Relaxed structures from a DFT study of an O vacancy near the interface of amorphous Al2O3 on amorphous InGaZn4O7

They can include metastable forms and reference structures, such as a clean host or a free molecule. Learned potentials proposed many of the starting structures, and made any amorphous part.

A reaction's end (Al52Ga11HIn11O154Zn44, charge +1), relaxed in HSE06:
273
Lattice="11 0 0 0 11 0 0 0 25.5228" pbc="T T T"
Al 10.746 4.565 0.252
O 8.686 7.702 0.297
Zn 0.936 1.486 0.403
Zn 5.121 8.626 0.381
Ga 6.668 0.444 0.477
Zn 10.704 7.825 0.575
O 7.039 9.654 0.561
O 3.29 9.027 0.745
In 7.825 5.779 0.827
Zn 3.705 3.64 0.929
O 2.912 1.64 1.224
O 6.037 7.065 1.271
Zn 8.686 2.2 1.354
O 3.069 5.481 1.431
O 10.522 1.54 1.812
O 7.878 3.946 1.893
O 10.947 4.496 1.996
O 6.977 1.282 2.056
O 0.828 7.607 2.209
In 7.761 8.41 2.181
In 5.831 3.266 2.422
Zn 4.524 6.455 2.414
Zn 1.379 5.741 2.493
Zn 2.389 8.869 2.49
O 8.443 6.473 2.772
Zn 10.733 10.881 2.798
Ga 2.901 1.13 2.982
O 9.548 9.32 3.009
Zn 0.228 2.923 3.148
O 1.738 10.661 3.115
O 4.814 4.987 3.638
O 3.85 7.971 3.57
O 6.954 9.616 3.635
Zn 10.528 7.682 3.685
O 4.537 1.058 3.8
O 2.083 2.624 3.77
Zn 6.561 0.827 3.894
In 8.506 4.602 3.867
O 6.882 2.948 4.254
O 1.842 5.616 4.459
Zn 5.393 8.843 4.493
Ga 8.679 10.017 4.629
O 10.118 3.485 4.707
O 10.281 0.206 4.763
In 3.212 4.044 4.783
O 0.926 8.446 4.962
O 9.902 6.445 5.147
Zn 2.62 7.436 5.052
Zn 1.043 10.381 5.141
Zn 5.668 5.789 5.157
O 7.712 0.397 5.43
Zn 4.232 0.589 5.636
O 7.551 5.2 5.636
In 0.265 4.947 5.741
O 6.332 7.487 5.685
O 8.916 8.749 5.922
Zn 9.417 1.537 5.982
Ga 8.139 6.987 6.028
O 4.993 9.854 6.083
O 2.409 0.286 6.17
O 4.617 4.453 6.223
In 6.547 3.276 6.304
O 1.744 3.667 6.627
In 10.751 8.01 6.696
O 3.296 7.77 6.841
O 5.394 1.52 6.949
Zn 6.571 10.828 6.899
Zn 1.525 1.715 7.012
O 8.248 2.446 7.253
Zn 5.313 8.259 7.32
Zn 2.795 9.654 7.405
O 0.578 6.198 7.47
O 10.734 1.494 7.602
O 0.811 9.474 7.606
O 8.773 7.013 7.84
Zn 4.707 5.085 8.086
Zn 2.353 6.855 8.235
O 6.287 4.051 8.315
O 6.661 9.62 8.41
Zn 4.27 1.248 8.524
Ga 1.952 3.894 8.493
Zn 9.76 2.894 8.592
O 5.598 6.768 8.555
Zn 0.059 10.874 8.662
O 2.589 2.187 8.853
Zn 7.068 2.383 8.88
Zn 7.327 5.68 8.889
O 3.852 10.364 8.897
Zn 10.251 5.778 8.981
O 3.091 5.156 9.137
In 8.278 8.599 9.193
O 0.399 4.011 9.426
O 8.809 4.513 9.379
O 9.511 10.175 9.703
O 5.7 1.419 9.923
O 2.428 7.749 9.89
O 8.621 2.075 10.136
Zn 5.677 10.291 10.102
O 1.185 0.015 10.273
O 10.504 7.141 10.318
Zn 5.517 7.309 10.405
O 7.533 7.141 10.458
In 2.855 9.656 10.663
Ga 8.595 0.4 10.859
In 2.174 1.738 10.944
Ga 8.448 3.718 11.132
Ga 1.143 7.287 11.082
Zn 3.479 5.13 11.217
O 4.765 8.884 11.246
O 7.211 10.359 11.323
Ga 5.423 2.489 11.382
O 6.627 3.903 11.381
Zn 0.42 4.424 11.387
Zn 10.812 10.001 11.407
O 3.73 3.209 11.523
Zn 9.019 6.969 11.721
O 3.509 0.357 11.789
O 9.624 4.963 11.866
O 4.949 6.158 11.944
O 1.224 8.847 12.049
O 0.752 2.672 12.146
O 1.73 5.781 12.067
O 9.797 0.419 12.225
O 9.413 8.648 12.67
Zn 6.478 5.327 12.774
O 8.485 2.656 12.9
Zn 4.726 7.865 12.963
Zn 7.753 9.573 13.006
O 5.653 1.631 13.111
Ga 10.213 1.998 13.123
Al 4.136 0.544 13.394
O 8.002 6.228 13.638
Zn 0.036 8.579 13.683
Zn 9.684 5.307 13.807
O 3.015 7.543 13.878
Zn 4.317 3.27 14.008
Al 2.024 6.079 14.007
Ga 7.122 2.431 14.092
Zn 1.596 2.695 14.12
O 6.326 8.29 14.119
O 2.743 4.441 14.226
O 0.252 6.675 14.248
O 3.22 1.667 14.287
O 6.188 4.069 14.329
O 4.233 9.992 14.306
O 0.218 1.278 14.428
O 10.569 3.752 14.368
O 7.204 10.603 14.592
O 1.243 9.638 14.828
Al 2.86 8.941 14.917
Al 7.576 7.314 14.975
Al 5.781 9.733 15.234
Al 0.368 0.006 15.532
O 7.766 1.867 15.75
Al 8.118 0.164 15.948
O 9.029 7.834 15.854
O 9.714 10.429 15.93
Al 5.892 4.736 16.041
O 4.393 5.704 15.98
O 1.871 6.023 16
O 4.583 3.238 16.14
Al 10.767 3.765 16.082
Al 2.99 4.423 16.11
Al 0.224 6.697 16.063
O 1.505 3.254 16.245
O 6.943 6.32 16.295
O 5.324 0.132 16.536
O 10.093 5.418 16.558
O 3.199 8.447 16.567
O 6.336 8.863 16.686
Al 9.75 8.974 16.931
O 7.345 4.106 16.996
O 0.9 0.497 17.052
Al 4.809 1.749 17.052
O 0.343 8.194 17.05
O 9.844 2.838 17.183
Al 3.487 6.507 17.332
Al 8.461 5.401 17.422
Al 1.616 1.964 17.483
Al 7.951 2.501 17.498
O 7.731 10.981 17.694
Al 6.436 7.459 17.802
Al 1.932 8.695 17.796
O 3.274 1.484 17.91
O 3.097 4.73 17.885
Al 6.073 10.232 17.953
O 6.118 2.294 18.193
O 5.038 6.536 18.398
O 7.773 6.575 18.638
O 2.405 7.21 18.563
O 9.46 9.375 18.638
O 1.075 2.913 18.873
O 2.195 10.047 18.86
O 8.793 1.867 19.035
Al 10.185 3.042 19.021
O 9.148 4.537 18.988
O 6.03 8.804 19.062
Al 8.932 0.105 19.197
O 5.062 0.082 19.331
Al 3.302 0.347 19.288
Al 2.464 4.158 19.382
Al 5.565 2.983 19.678
O 3.803 3.005 20.017
O 1.135 5.261 20.007
Al 5.156 5.937 20.029
Al 9.998 8.424 20.006
Al 8.349 5.631 20.072
O 0.718 8.413 20.152
O 10.663 0.211 20.255
O 6.311 4.557 20.289
Al 2.023 6.952 20.258
Al 1.173 10.134 20.445
O 3.539 5.585 20.539
Al 5.047 8.644 20.51
O 7.744 10.872 20.511
O 9.53 6.838 20.554
Al 6.096 0.325 20.856
O 2.468 0.36 20.881
O 10.487 3.022 20.873
O 3.347 8.297 20.889
O 5.758 2.027 21.149
O 5.874 7.138 21.16
Al 0.592 4.3 21.341
O 9.248 9.065 21.477
Al 10.739 1.429 21.621
O 5.344 9.933 21.639
Al 4.026 2.602 21.81
O 8.142 5.381 21.898
O 2.249 3.727 21.967
O 1.829 6.684 22.041
Al 6.533 4.379 22.247
Al 9.061 7.392 22.184
Al 8.414 10.47 22.161
Al 3.294 5.325 22.384
O 0.864 10.057 22.424
O 9.285 1.024 22.518
O 4.762 4.106 22.462
Al 2.229 0.3 22.748
Al 2.986 8.041 22.658
O 1.052 1.733 22.803
O 10.748 4.899 22.79
O 6.851 0.281 22.929
O 3.869 1.171 22.926
O 7.745 3.272 23.005
Al 5.945 7.228 23.024
O 4.207 6.795 23.111
Al 9.047 4.518 23.227
O 7.697 7.591 23.224
O 10.466 7.565 23.233
O 3.357 9.699 23.374
Al 5.115 10.433 23.366
Al 7.923 1.605 23.478
Al 0.793 6.385 23.537
Al 10.67 9.324 23.568
Al 1.757 3.32 23.751
O 6.352 5.537 23.789
O 8.954 9.828 23.835
O 2.212 5.13 23.897
H 5.534 5.175 24.145
O 5.834 8.795 24.05
O 2.014 7.791 24.2
Al 7.769 8.758 24.62
O 2.097 0.299 24.73
O 3.262 2.953 24.655
Al 2.196 9.461 24.929
Al 3.571 1.278 25.023
O 0.519 3.183 25.038
O 9.114 4.723 24.989
O 5.069 0.328 25.055
O 7.96 1.494 25.191
O 0.379 9.444 25.202
O 0.39 6.127 25.327
Zn 2.552 6.363 25.4
